Relaxed structures from a DFT study of these cases:
- MoCl5 adsorbed on a full inhibitor layer of ethanol (bound by EtOH + OH* → C2H5O* + H2O; 5.4 per nm²) on amorphous Al2O3 with 7.2 OH per nm²
- the reaction [C2H5O]* + MoCl5 → Cl* + [C2H5O]MoCl4 at a full inhibitor layer of ethanol (bound by EtOH + OH* → C2H5O* + H2O; 5.4 per nm²) on amorphous Al2O3 with 7.2 OH per nm²
- the reaction MoCl5 → MoCl4* + Cl* at a full inhibitor layer of ethanol (bound by EtOH + OH* → C2H5O* + H2O; 5.4 per nm²) on amorphous Al2O3 with 7.2 OH per nm²
- the reaction O-H* + MoCl5 → O-MoCl4* + HCl at a full inhibitor layer of ethanol (bound by EtOH + OH* → C2H5O* + H2O; 5.4 per nm²) on amorphous Al2O3 with 7.2 OH per nm²
- MoCl5 adsorbed on a full inhibitor layer of ethanol (bound by EtOH + OH* → C2H5O* + H2O; 5.4 per nm²), less one molecule per cell, on amorphous Al2O3 with 7.2 OH per nm²
- the reaction O-H* + MoCl5 → O-MoCl4* + HCl at a full inhibitor layer of ethanol (bound by EtOH + OH* → C2H5O* + H2O; 5.4 per nm²), less one molecule per cell, on amorphous Al2O3 with 7.2 OH per nm²
- the reaction MoCl5 → MoCl4* + Cl* at a full inhibitor layer of ethanol (bound by EtOH + OH* → C2H5O* + H2O; 5.4 per nm²), less one molecule per cell, on amorphous Al2O3 with 7.2 OH per nm²
- the reaction [C2H5O]* + MoCl5 → Cl* + [C2H5O]MoCl4 at a full inhibitor layer of ethanol (bound by EtOH + OH* → C2H5O* + H2O; 5.4 per nm²), less one molecule per cell, on amorphous Al2O3 with 7.2 OH per nm²

They can include metastable forms and reference structures, such as a clean host or a free molecule. Learned potentials proposed many of the starting structures, and made any amorphous part.

A slab (Al36C10Cl5H34MoO61, net moment 1 μB), relaxed in r2SCAN+rVV10 with the first 52 atoms held:
147
Lattice="10.3634 0 0 -0.0736 10.699 0 0 0 30" pbc="T T F"
H 0.559 4.656 6
H 9.607 0.713 6.199
H 5.632 10.403 6.731
O 0.467 5.129 6.829
O 9.748 10.666 6.761
H 9.216 6.821 7.071
O 5.081 10.394 7.52
H 5.85 3.325 7.611
H 1.074 0.032 7.696
O 8.667 6.339 7.703
O 9.895 2.857 7.856
O 7.309 9.059 7.923
O 7.394 1.112 8.008
O 5.21 2.731 8.013
O 2.407 3.369 8.13
Al 9.449 4.684 8.081
Al 1.776 5.05 8.104
O 2.843 6.349 8.106
Al 8.641 10.293 8.097
O 1.708 0.529 8.281
Al 1.059 2.227 8.485
Al 5.694 1.061 8.626
O 7.882 4.029 8.639
O 9.609 8.793 8.656
Al 8.473 2.212 8.85
Al 5.698 9.097 8.78
Al 8.071 7.672 8.858
O 3.776 9.044 9.201
Al 3.864 3.176 9.336
O 0.419 4.942 9.326
O 9.387 0.712 9.424
Al 3.141 7.388 9.432
O 4.031 1.361 9.509
O 6.329 7.542 9.528
Al 2.936 10.63 9.5
O 5.972 10.427 9.972
Al 6.879 4.149 10.114
O 0.801 2.328 10.245
O 5.134 4.168 10.174
Al 10.305 8.272 10.16
O 1.593 7.613 10.329
O 9.011 7.104 10.36
O 7.605 2.534 10.503
O 2.728 4.054 10.619
Al 0.226 0.58 10.739
O 4.096 6.629 10.674
Al 0.954 4.024 10.781
O 1.936 10.629 10.955
O 7.274 5.504 11.122
Al 5.875 6.843 11.183
O 9.971 9.604 11.252
Al 4.009 4.947 11.604
Al 5.874 10.124 11.638
Al 8.894 5.923 11.709
O 10.063 4.55 11.949
Al 8.013 1.817 12.094
Al 2.025 7.266 12.07
O 9.717 1.277 12.222
O 6.378 8.47 12.199
O 4.387 10.576 12.502
O 6.869 0.552 12.598
O 2.501 5.636 12.595
O 5.23 5.98 12.614
O 0.31 7.424 12.639
O 4.525 3.571 12.732
Al 2.552 10.428 12.683
Al 10.139 9.136 12.901
O 2.764 8.556 13.032
O 7.636 3.126 13.182
O 2.292 1.475 13.322
O 8.635 5.937 13.518
O 0.904 10.256 13.55
Al 3.55 2.548 13.747
Al 0.342 1.23 13.762
Al 6.029 3.387 13.771
Al 9.634 4.337 13.845
Al 7.129 8.538 13.865
Al 5.429 0.254 14.019
O 8.871 8.602 13.959
Al 2.284 5.389 14.33
Al 5.161 6.192 14.314
O 0.06 2.856 14.361
Al 9.988 7.007 14.377
O 5.1 1.926 14.466
O 0.582 5.467 14.556
O 6.529 7.188 14.773
O 6.684 10.006 14.828
O 2.917 3.799 14.89
O 6.016 4.749 14.896
O 3.516 6.611 14.874
Al 2.869 8.368 14.897
O 3.94 9.987 14.899
O 9.44 0.777 15.097
O 1.039 8.003 15.089
Al 7.608 5.69 15.273
O 8.585 4.193 15.409
Al 9.198 2.539 15.773
Al 7.995 10.676 15.846
O 9.002 6.786 15.909
H 3.931 10.087 15.866
H 0.842 8.34 15.971
H 3.032 2.188 16.182
C 2.651 3.216 16.216
O 7.581 1.629 16.372
H 1.574 3.163 16.355
H -0.014 10.018 16.425
H 9.462 6.295 16.6
H 6.317 3.188 16.734
O 2.918 8.658 16.688
H 5.634 1.592 17.045
H 4.416 4.115 17.071
C 6.531 2.208 17.163
O 8.501 9.542 17.209
O 10.062 2.712 17.287
C 3.354 3.999 17.291
H 2.917 4.99 17.406
H 1.983 6.957 17.402
C 9.957 9.631 17.367
H 0.482 4.611 17.541
H -0.043 8.612 17.52
Cl 6.687 6.148 17.566
H 3.739 6.988 17.567
C 2.843 7.62 17.633
Cl 5.664 9.357 17.629
C 10.151 3.896 18.025
H 9.179 4.42 18.066
H 3.247 3.478 18.244
H 1.19 0.022 18.346
H 9.978 0.792 18.454
C 0.05 10.529 18.491
C 6.903 2.336 18.619
H 7.774 2.978 18.744
Mo 7.311 8.292 18.738
H 7.124 1.361 19.053
Cl 9.276 7.198 19.149
C 2.69 8.125 19.052
H 6.07 2.78 19.169
H 1.758 8.672 19.186
H 3.517 8.788 19.314
H 1.214 3.083 19.422
C 0.26 3.613 19.438
H 10.275 10.072 19.469
H 2.697 7.283 19.748
H 9.903 2.982 19.962
H 0.384 4.539 20.004
Cl 7.737 9.942 20.248
Cl 6.028 7.343 20.352

A slab (Al36C8ClH29O60), relaxed in r2SCAN+rVV10 with the first 52 atoms held:
134
Lattice="10.3634 0 0 -0.0736 10.699 0 0 0 30" pbc="T T F"
H 0.559 4.656 6
H 9.607 0.713 6.199
H 5.632 10.403 6.731
O 0.467 5.129 6.829
O 9.748 10.666 6.761
H 9.216 6.821 7.071
O 5.081 10.394 7.52
H 5.85 3.325 7.611
H 1.074 0.032 7.696
O 8.667 6.339 7.703
O 9.895 2.857 7.856
O 7.309 9.059 7.923
O 7.394 1.112 8.008
O 5.21 2.731 8.013
O 2.407 3.369 8.13
Al 9.449 4.684 8.081
Al 1.776 5.05 8.104
O 2.843 6.349 8.106
Al 8.641 10.293 8.097
O 1.708 0.529 8.281
Al 1.059 2.227 8.485
Al 5.694 1.061 8.626
O 7.882 4.029 8.639
O 9.609 8.793 8.656
Al 8.473 2.212 8.85
Al 5.698 9.097 8.78
Al 8.071 7.672 8.858
O 3.776 9.044 9.201
Al 3.864 3.176 9.336
O 0.419 4.942 9.326
O 9.387 0.712 9.424
Al 3.141 7.388 9.432
O 4.031 1.361 9.509
O 6.329 7.542 9.528
Al 2.936 10.63 9.5
O 5.972 10.427 9.972
Al 6.879 4.149 10.114
O 0.801 2.328 10.245
O 5.134 4.168 10.174
Al 10.305 8.272 10.16
O 1.593 7.613 10.329
O 9.011 7.104 10.36
O 7.605 2.534 10.503
O 2.728 4.054 10.619
Al 0.226 0.58 10.739
O 4.096 6.629 10.674
Al 0.954 4.024 10.781
O 1.936 10.629 10.955
O 7.274 5.504 11.122
Al 5.875 6.843 11.183
O 9.971 9.604 11.252
Al 4.009 4.947 11.604
Al 8.88 5.932 11.702
Al 5.977 10.14 11.704
O 10.047 4.562 11.939
Al 8.126 1.89 12.04
Al 1.975 7.277 12.096
O 9.801 1.357 12.155
O 6.348 8.41 12.166
O 4.428 10.544 12.549
O 7.244 0.442 12.63
O 2.438 5.625 12.568
O 5.213 5.976 12.629
Al 2.527 10.378 12.663
O 4.534 3.572 12.76
O 0.283 7.52 12.764
Al 10.05 9.201 12.927
O 2.772 8.516 13.069
O 2.288 1.475 13.227
O 7.604 3.098 13.162
O 8.681 6.063 13.477
O 0.91 10.257 13.492
Al 0.439 1.287 13.667
Al 3.501 2.563 13.707
Al 6.025 3.247 13.872
Al 9.597 4.393 13.855
Al 6.948 8.332 13.873
O 8.585 9.033 13.895
Al 4.972 0.094 14.254
O 0.067 2.902 14.286
Al 2.247 5.328 14.297
Al 5.11 6.036 14.344
Al 7.894 0.109 14.418
O 4.952 1.83 14.454
Al 9.994 6.949 14.466
O 0.573 5.466 14.607
O 6.303 9.836 14.667
O 9.457 0.764 14.78
O 2.834 3.748 14.872
O 3.451 6.527 14.865
O 6.43 7.043 14.893
Al 2.77 8.264 14.939
O 5.931 4.605 14.977
O 3.476 10.07 15.012
O 0.926 8.067 15.208
O 8.572 4.176 15.369
O 7.361 1.559 15.571
Al 9.103 2.43 15.579
Al 7.453 5.548 15.658
O 8.855 6.855 15.872
H 3.452 9.972 16.004
H 0.808 8.354 16.122
H 2.649 2.149 16.177
C 2.465 3.228 16.205
H 1.394 3.371 16.326
H 5.648 1.234 16.692
O 3.013 8.515 16.701
H 9.099 6.941 16.797
C 6.718 1.406 16.854
H 4.359 3.778 17.093
O 9.786 2.266 17.157
H 7.111 10.015 17.186
C 3.289 3.903 17.266
H 3.076 4.973 17.303
H 6.805 2.365 17.376
H 4.217 6.963 17.352
C 7.328 0.286 17.672
C 3.507 7.701 17.743
H 8.393 0.47 17.821
Cl 6.862 5.607 17.765
H 0.035 4.108 17.889
C 9.822 3.215 18.193
H 3.033 3.48 18.239
H 2.678 7.144 18.205
H 5.03 9.09 18.335
H 8.815 3.582 18.431
H 6.842 0.235 18.649
C 4.2 8.547 18.79
H 1.092 2.238 19.211
H 3.507 9.268 19.228
C 0.087 2.606 19.432
H 4.606 7.919 19.585
H 9.856 1.759 19.78
H 0.152 3.338 20.239

A molecule (C2Cl4H5MoO, net moment 1 μB), relaxed in r2SCAN+rVV10:
13
C2Cl4H5MoO
C 1.447 1.717 -0.166
C 0.795 0.394 -0.491
O -0.291 0.155 0.382
H 2.282 1.896 -0.846
H 1.827 1.716 0.856
H 0.733 2.533 -0.271
H 0.413 0.372 -1.521
H 1.501 -0.443 -0.393
Mo -1.461 -1.329 0.461
Cl -2.086 -0.942 -1.656
Cl 0.282 -2.682 0.845
Cl -2.485 -0.283 2.162
Cl -2.957 -3.104 0.639

A slab (Al36C10H34O61), relaxed in r2SCAN+rVV10 with the first 52 atoms held:
141
Lattice="10.3634 0 0 -0.0736 10.699 0 0 0 27.5" pbc="T T F"
H 0.559 4.656 6
H 9.607 0.713 6.199
H 5.632 10.403 6.731
O 0.467 5.129 6.829
O 9.748 10.666 6.761
H 9.216 6.821 7.071
O 5.081 10.394 7.52
H 5.85 3.325 7.611
H 1.074 0.032 7.696
O 8.667 6.339 7.703
O 9.895 2.857 7.856
O 7.309 9.059 7.923
O 7.394 1.112 8.008
O 5.21 2.731 8.013
O 2.407 3.369 8.13
Al 9.449 4.684 8.081
Al 1.776 5.05 8.104
O 2.843 6.349 8.106
Al 8.641 10.293 8.097
O 1.708 0.529 8.281
Al 1.059 2.227 8.485
Al 5.694 1.061 8.626
O 7.882 4.029 8.639
O 9.609 8.793 8.656
Al 8.473 2.212 8.85
Al 5.698 9.097 8.78
Al 8.071 7.672 8.858
O 3.776 9.044 9.201
Al 3.864 3.176 9.336
O 0.419 4.942 9.326
O 9.387 0.712 9.424
Al 3.141 7.388 9.432
O 4.031 1.361 9.509
O 6.329 7.542 9.528
Al 2.936 10.63 9.5
O 5.972 10.427 9.972
Al 6.879 4.149 10.114
O 0.801 2.328 10.245
O 5.134 4.168 10.174
Al 10.305 8.272 10.16
O 1.593 7.613 10.329
O 9.011 7.104 10.36
O 7.605 2.534 10.503
O 2.728 4.054 10.619
Al 0.226 0.58 10.739
O 4.096 6.629 10.674
Al 0.954 4.024 10.781
O 1.936 10.629 10.955
O 7.274 5.504 11.122
Al 5.875 6.843 11.183
O 9.971 9.604 11.252
Al 4.009 4.947 11.604
Al 5.875 10.122 11.638
Al 8.896 5.926 11.704
O 10.081 4.569 11.96
Al 8.004 1.817 12.095
Al 2.004 7.273 12.083
O 9.718 1.298 12.201
O 6.362 8.456 12.193
O 4.38 10.568 12.49
O 6.869 0.549 12.592
O 2.49 5.64 12.593
O 5.23 5.978 12.625
O 0.302 7.437 12.681
Al 2.55 10.417 12.682
O 4.507 3.586 12.758
Al 10.118 9.146 12.903
O 2.753 8.545 13.056
O 7.592 3.118 13.175
O 2.29 1.476 13.297
O 8.642 5.939 13.513
O 0.904 10.256 13.526
Al 0.369 1.245 13.722
Al 3.524 2.556 13.757
Al 6.007 3.363 13.8
Al 9.72 4.361 13.847
Al 7.081 8.525 13.867
O 8.829 8.614 13.941
Al 5.383 0.249 14.023
O 0.133 2.879 14.34
Al 2.273 5.406 14.327
Al 5.131 6.177 14.327
O 5.062 1.924 14.483
Al 9.962 7.056 14.459
O 0.579 5.529 14.591
O 6.499 7.164 14.798
O 6.622 9.988 14.799
O 2.887 3.813 14.89
O 6.024 4.744 14.93
O 3.492 6.612 14.893
Al 2.845 8.389 14.925
O 3.896 10.023 14.885
O 9.45 0.802 14.982
Al 7.649 5.649 15.094
O 0.989 8.072 15.181
O 8.627 4.185 15.361
Al 9.216 2.516 15.723
Al 8.023 10.665 15.698
O 8.851 6.786 15.942
H 3.907 10.087 15.859
H 0.798 8.461 16.043
H 2.673 2.205 16.182
C 2.531 3.291 16.217
O 7.577 1.615 16.266
H 8.524 7.639 16.302
H 1.47 3.462 16.371
O 3.023 8.706 16.677
O 8.437 9.423 16.843
H 4.964 1.112 16.957
H 4.455 3.751 17.064
H 6.48 3.048 17.225
H -0.001 10.116 17.234
O 10.006 2.55 17.28
C 3.398 3.925 17.27
H 3.228 5.001 17.318
C 6.853 2.038 17.423
H 2.208 6.964 17.451
H 4.723 6.837 17.578
C 5.716 1.095 17.748
H 0.3 4.466 17.728
C 9.572 9.504 17.696
C 2.817 7.836 17.753
H 9.966 8.486 17.833
H 6.081 0.072 17.873
C 10.022 3.664 18.134
H 3.15 3.5 18.245
H 9.023 4.121 18.223
H 7.553 2.102 18.263
C 4.136 7.36 18.338
H 2.241 8.352 18.536
H 5.232 1.394 18.68
H 4.722 8.213 18.682
H 8.952 0.421 18.926
C 9.215 10.089 19.045
H 3.975 6.682 19.18
H 1.123 2.761 19.429
C 0.157 3.265 19.51
H 8.424 9.502 19.516
H 10.087 10.097 19.704
H 9.826 2.57 19.986
H 0.272 4.14 20.156

A slab (Al36C10Cl5H34MoO61, net moment 1 μB), relaxed in r2SCAN+rVV10 with the first 52 atoms held:
147
Lattice="10.3634 0 0 -0.0736 10.699 0 0 0 30" pbc="T T F"
H 0.559 4.656 6
H 9.607 0.713 6.199
H 5.632 10.403 6.731
O 0.467 5.129 6.829
O 9.748 10.666 6.761
H 9.216 6.821 7.071
O 5.081 10.394 7.52
H 5.85 3.325 7.611
H 1.074 0.032 7.696
O 8.667 6.339 7.703
O 9.895 2.857 7.856
O 7.309 9.059 7.923
O 7.394 1.112 8.008
O 5.21 2.731 8.013
O 2.407 3.369 8.13
Al 9.449 4.684 8.081
Al 1.776 5.05 8.104
O 2.843 6.349 8.106
Al 8.641 10.293 8.097
O 1.708 0.529 8.281
Al 1.059 2.227 8.485
Al 5.694 1.061 8.626
O 7.882 4.029 8.639
O 9.609 8.793 8.656
Al 8.473 2.212 8.85
Al 5.698 9.097 8.78
Al 8.071 7.672 8.858
O 3.776 9.044 9.201
Al 3.864 3.176 9.336
O 0.419 4.942 9.326
O 9.387 0.712 9.424
Al 3.141 7.388 9.432
O 4.031 1.361 9.509
O 6.329 7.542 9.528
Al 2.936 10.63 9.5
O 5.972 10.427 9.972
Al 6.879 4.149 10.114
O 0.801 2.328 10.245
O 5.134 4.168 10.174
Al 10.305 8.272 10.16
O 1.593 7.613 10.329
O 9.011 7.104 10.36
O 7.605 2.534 10.503
O 2.728 4.054 10.619
Al 0.226 0.58 10.739
O 4.096 6.629 10.674
Al 0.954 4.024 10.781
O 1.936 10.629 10.955
O 7.274 5.504 11.122
Al 5.875 6.843 11.183
O 9.971 9.604 11.252
Al 4.009 4.947 11.604
Al 5.871 10.124 11.646
Al 8.891 5.925 11.704
O 10.092 4.582 11.958
Al 8.008 1.82 12.099
Al 2.006 7.259 12.071
O 9.723 1.293 12.21
O 6.368 8.465 12.209
O 4.378 10.553 12.547
O 6.863 0.558 12.581
O 2.496 5.632 12.6
O 5.234 5.976 12.618
O 0.327 7.459 12.697
Al 2.541 10.438 12.666
O 4.515 3.578 12.766
Al 10.121 9.163 12.902
O 2.759 8.554 13.011
O 7.594 3.121 13.171
O 2.314 1.471 13.32
O 8.666 5.958 13.508
O 0.912 10.265 13.523
Al 0.369 1.25 13.746
Al 3.536 2.561 13.79
Al 6.018 3.359 13.809
Al 9.754 4.385 13.85
Al 7.107 8.56 13.891
O 8.854 8.62 13.946
Al 5.401 0.238 14.051
O 0.179 2.903 14.324
Al 2.296 5.391 14.341
Al 5.169 6.184 14.317
O 5.07 1.907 14.504
Al 9.988 7.085 14.461
O 0.607 5.561 14.596
O 6.523 7.181 14.796
Al 2.855 8.343 14.82
O 6.664 10.039 14.809
O 2.953 3.835 14.93
O 6.057 4.756 14.92
O 3.519 6.632 14.852
O 9.458 0.839 15.015
O 3.942 9.803 15.014
Al 7.683 5.672 15.093
O 1.055 8.122 15.201
O 8.665 4.211 15.347
Al 8.095 0.042 15.792
Al 9.29 2.561 15.752
O 8.885 6.818 15.937
H 4.153 9.951 15.965
H 0.896 8.33 16.133
H 3.284 2.354 16.339
C 2.806 3.338 16.32
H 8.559 7.677 16.297
O 7.669 1.714 16.368
H 1.743 3.201 16.512
O 8.369 9.408 16.837
H 4.537 4.407 17.019
H 5.847 2.177 17.215
O 10.169 2.68 17.245
H 7.057 3.46 17.224
C 3.489 4.264 17.289
H 2.998 5.239 17.34
C 6.903 2.388 17.385
Cl 2.934 7.966 17.385
Cl 1.87 0.232 17.554
H 0.46 4.623 17.563
Cl 5.092 10.425 17.73
H 10.021 8.949 17.99
C 10.266 3.814 18.068
C 9.029 9.408 18.097
H 3.448 3.816 18.284
H 9.271 4.242 18.277
H 9.205 10.433 18.446
H 5.277 6.548 18.667
C 7.326 2.002 18.782
H 8.1 7.591 18.769
H 8.376 2.238 18.944
H 7.174 0.937 18.959
C 8.217 8.625 19.106
Mo 3.196 9.867 19.063
H 1.556 2.996 19.185
H 7.222 9.064 19.215
C 0.584 3.454 19.375
H 6.718 2.545 19.51
C 5.252 6.456 19.753
H -0.006 2.723 19.932
H 3.112 6.791 19.948
O 4.096 8.567 19.943
H 0.725 4.339 20.001
H 5.165 5.4 20.015
H 8.715 8.616 20.077
H 6.183 6.843 20.164
C 4.059 7.196 20.315
Cl 1.3 9.23 20.276
Cl 3.633 1.008 20.368
H 4.047 7.183 21.409

A slab (Al36C8ClH29O60), relaxed in r2SCAN+rVV10 with the first 52 atoms held:
134
Lattice="10.3634 0 0 -0.0736 10.699 0 0 0 30" pbc="T T F"
H 0.559 4.656 6
H 9.607 0.713 6.199
H 5.632 10.403 6.731
O 0.467 5.129 6.829
O 9.748 10.666 6.761
H 9.216 6.821 7.071
O 5.081 10.394 7.52
H 5.85 3.325 7.611
H 1.074 0.032 7.696
O 8.667 6.339 7.703
O 9.895 2.857 7.856
O 7.309 9.059 7.923
O 7.394 1.112 8.008
O 5.21 2.731 8.013
O 2.407 3.369 8.13
Al 9.449 4.684 8.081
Al 1.776 5.05 8.104
O 2.843 6.349 8.106
Al 8.641 10.293 8.097
O 1.708 0.529 8.281
Al 1.059 2.227 8.485
Al 5.694 1.061 8.626
O 7.882 4.029 8.639
O 9.609 8.793 8.656
Al 8.473 2.212 8.85
Al 5.698 9.097 8.78
Al 8.071 7.672 8.858
O 3.776 9.044 9.201
Al 3.864 3.176 9.336
O 0.419 4.942 9.326
O 9.387 0.712 9.424
Al 3.141 7.388 9.432
O 4.031 1.361 9.509
O 6.329 7.542 9.528
Al 2.936 10.63 9.5
O 5.972 10.427 9.972
Al 6.879 4.149 10.114
O 0.801 2.328 10.245
O 5.134 4.168 10.174
Al 10.305 8.272 10.16
O 1.593 7.613 10.329
O 9.011 7.104 10.36
O 7.605 2.534 10.503
O 2.728 4.054 10.619
Al 0.226 0.58 10.739
O 4.096 6.629 10.674
Al 0.954 4.024 10.781
O 1.936 10.629 10.955
O 7.274 5.504 11.122
Al 5.875 6.843 11.183
O 9.971 9.604 11.252
Al 4.009 4.947 11.604
Al 5.878 10.115 11.637
Al 8.892 5.923 11.701
O 10.084 4.574 11.958
Al 8.003 1.819 12.096
Al 2.01 7.283 12.082
O 9.719 1.298 12.206
O 6.372 8.455 12.194
O 4.387 10.559 12.502
O 6.873 0.541 12.591
O 2.491 5.65 12.587
O 5.237 5.974 12.62
O 0.319 7.463 12.695
Al 2.555 10.433 12.677
O 4.471 3.601 12.803
Al 10.121 9.165 12.904
O 2.764 8.557 13.051
O 7.571 3.121 13.16
O 2.304 1.483 13.306
O 8.655 5.956 13.507
O 0.914 10.266 13.524
Al 0.379 1.258 13.726
Al 3.512 2.566 13.833
Al 5.999 3.37 13.805
Al 9.74 4.377 13.849
Al 7.096 8.531 13.87
O 8.843 8.634 13.95
Al 5.413 0.252 14.012
O 0.156 2.896 14.338
Al 2.287 5.419 14.321
Al 5.15 6.179 14.323
O 5.075 1.914 14.489
Al 9.981 7.075 14.454
O 0.592 5.545 14.583
O 6.515 7.169 14.791
O 6.639 9.995 14.806
O 6.034 4.75 14.932
O 3.513 6.629 14.872
Al 2.863 8.377 14.903
O 3.918 9.971 14.918
O 9.48 0.822 14.998
O 2.889 3.844 14.956
Al 7.663 5.661 15.092
O 1.033 8.076 15.202
O 8.634 4.193 15.341
Al 9.235 2.534 15.737
Al 8.053 10.667 15.704
O 8.875 6.796 15.931
H 3.939 10.124 15.879
H 2.004 1.501 16.103
H 0.922 8.209 16.155
O 7.601 1.614 16.264
H 8.579 7.645 16.33
C 2.512 3.583 16.361
H 1.474 3.888 16.477
H 3.692 1.793 16.617
C 2.658 2.128 16.714
O 8.484 9.445 16.862
H 5.692 1.677 17.017
H 3.165 4.212 16.971
Cl 3.043 8.563 17.197
H 0.14 9.844 17.182
C 6.694 2.015 17.296
O 10.031 2.65 17.283
H 6.673 3.109 17.309
H 2.335 1.98 17.743
H 10.198 4.686 17.659
C 9.576 9.688 17.754
C 9.852 3.755 18.137
H 9.952 7.602 18.207
H 9.409 10.621 18.303
H 8.782 3.922 18.353
H 7.073 0.362 18.626
C 7.083 1.454 18.646
C 9.741 8.54 18.725
H 8.081 1.789 18.927
H 1.302 3.46 19.276
H 8.829 8.404 19.31
H 6.372 1.786 19.406
C 0.226 3.543 19.445
H 0.205 8.741 19.407
H 10.255 2.623 19.929
H 0.055 4.379 20.128
